Relaxed crystal structures

OsPS (P21/c), relaxed in r2SCAN:
{"group": "P2_1/c", "cell": {"a": 5.775, "b": 5.779, "c": 5.84, "beta": 110.77}, "sites": [["Os", "4e", 0.2267, 0.0027, 0.2077], ["P", "4e", 0.3497, 0.123, 0.6259], ["S", "4e", 0.1632, 0.6225, 0.309]]}

OsS2 (Pnnm), relaxed in r2SCAN:
{"group": "Pnnm", "cell": {"a": 4.56, "b": 5.653, "c": 3.617}, "sites": [["Os", "2a", 0, 0, 0], ["S", "4g", 0.2058, 0.3781, 0]]}

OsTeS (P213), relaxed in r2SCAN:
{"group": "P2_13", "cell": {"a": 6.057}, "sites": [["Os", "4a", -0.0144, -0.0144, -0.0144], ["S", "4a", 0.382, 0.382, 0.382], ["Te", "4a", 0.6243, 0.6243, 0.6243]]}

GeOsS (Pmn21), relaxed in PBEsol:
{"group": "Pmn2_1", "cell": {"a": 2.951, "b": 5.317, "c": 6.026}, "sites": [["Os", "2a", 0, 0.7787, 0], ["S", "2a", 0, 0.9201, 0.3718], ["Ge", "2a", 0, 0.5771, 0.64]]}

SnOsS (Pmn21), relaxed in PBEsol:
{"group": "Pmn2_1", "cell": {"a": 3.053, "b": 5.605, "c": 6.255}, "sites": [["Os", "2a", 0, 0.7983, 0], ["S", "2a", 0, 0.9314, 0.3615], ["Sn", "2a", 0, 0.5741, 0.6358]]}

SnGeOs2S2 (Pm), relaxed in r2SCAN:
{"group": "Pm", "cell": {"a": 5.48, "b": 3.043, "c": 6.206, "beta": 91.81}, "sites": [["Os", "1a", 0.788, 0, 0], ["Os", "1b", 0.2171, 0.5, 0.5209], ["S", "1a", 0.9267, 0, 0.3867], ["S", "1b", 0.0683, 0.5, 0.8771], ["Ge", "1a", 0.5709, 0, 0.6547], ["Sn", "1b", 0.4266, 0.5, 0.1534]]}

TiOsS (F-43m), relaxed in PBEsol:
{"group": "F-43m", "cell": {"a": 5.732}, "sites": [["Ti", "4a", 0, 0, 0], ["S", "4b", 0.5, 0.5, 0.5], ["Os", "4c", 0.25, 0.25, 0.25]]}

GeOsS (Pmn21), relaxed in r2SCAN:
{"group": "Pmn2_1", "cell": {"a": 2.987, "b": 5.322, "c": 6.063}, "sites": [["Os", "2a", 0, 0.7763, 0], ["S", "2a", 0, 0.9222, 0.3758], ["Ge", "2a", 0, 0.577, 0.6415]]}

OsAsS (P21/c), relaxed in PBEsol:
{"group": "P2_1/c", "cell": {"a": 5.918, "b": 5.888, "c": 5.966, "beta": 111.21}, "sites": [["Os", "4e", 0.2159, -0.0062, 0.203], ["As", "4e", 0.351, 0.128, 0.6256], ["S", "4e", 0.1564, 0.6283, 0.3141]]}

OsSiS (Pmn21), relaxed in r2SCAN:
{"group": "Pmn2_1", "cell": {"a": 2.948, "b": 5.209, "c": 5.982}, "sites": [["Os", "2a", 0, 0.7637, 0], ["S", "2a", 0, 0.9171, 0.3849], ["Si", "2a", 0, 0.5814, 0.6415]]}

OsS2 (Pa-3), relaxed in HSE06:
{"group": "Pa-3", "cell": {"a": 5.604}, "sites": [["Os", "4a", 0, 0, 0], ["S", "8c", 0.3876, 0.3876, 0.3876]]}
